Relaxed crystal structures

Pr3SbO7 (Cmcm), relaxed in r2SCAN:
{"group": "Cmcm", "cell": {"a": 11.05, "b": 7.595, "c": 7.716}, "sites": [["Pr", "4a", 0, 0, 0], ["Pr", "8g", 0.226, 0.2959, 0.25], ["Sb", "4b", 0, 0.5, 0], ["O", "4c", 0, 0.4221, 0.25], ["O", "8g", 0.1314, 0.0219, 0.25], ["O", "16h", 0.125, 0.3158, 0.5346]]}

PrAsO4 (I41/a), relaxed in r2SCAN:
{"group": "I4_1/a", "origin": 2, "cell": {"a": 5.15, "c": 11.743}, "sites": [["Pr", "4a", 0, 0.25, 0.125], ["As", "4b", 0, 0.25, 0.625], ["O", "16f", 0.1324, 0.0049, 0.702]]}

Pr3NbO7 (Cmcm), relaxed in r2SCAN:
{"group": "Cmcm", "cell": {"a": 11.085, "b": 7.532, "c": 7.723}, "sites": [["Pr", "4a", 0, 0, 0], ["Pr", "8g", 0.2245, 0.3009, 0.25], ["Nb", "4b", 0, 0.5, 0], ["O", "4c", 0, 0.4304, 0.25], ["O", "8g", 0.1307, 0.0248, 0.25], ["O", "16h", 0.1253, 0.3147, 0.536]]}

PrSbO4 (P21/c), relaxed in r2SCAN:
{"group": "P2_1/c", "cell": {"a": 7.696, "b": 5.564, "c": 7.724, "beta": 100.81}, "sites": [["Pr", "4e", 0.1532, 0.2262, 0.4014], ["Sb", "4e", 0.3361, 0.7322, 0.1999], ["O", "4e", 0.1212, 0.5246, 0.1735], ["O", "4e", 0.1721, 0.5052, 0.6321], ["O", "4e", 0.333, 0.6472, 0.9467], ["O", "4e", 0.4412, 0.0872, 0.7936]]}

PrVO4 (I41/amd), relaxed in r2SCAN:
{"group": "I4_1/amd", "origin": 2, "cell": {"a": 7.415, "c": 6.479}, "sites": [["Pr", "4a", 0, 0.75, 0.125], ["V", "4b", 0, 0.25, 0.375], ["O", "16h", 0, 0.0717, 0.2075]]}
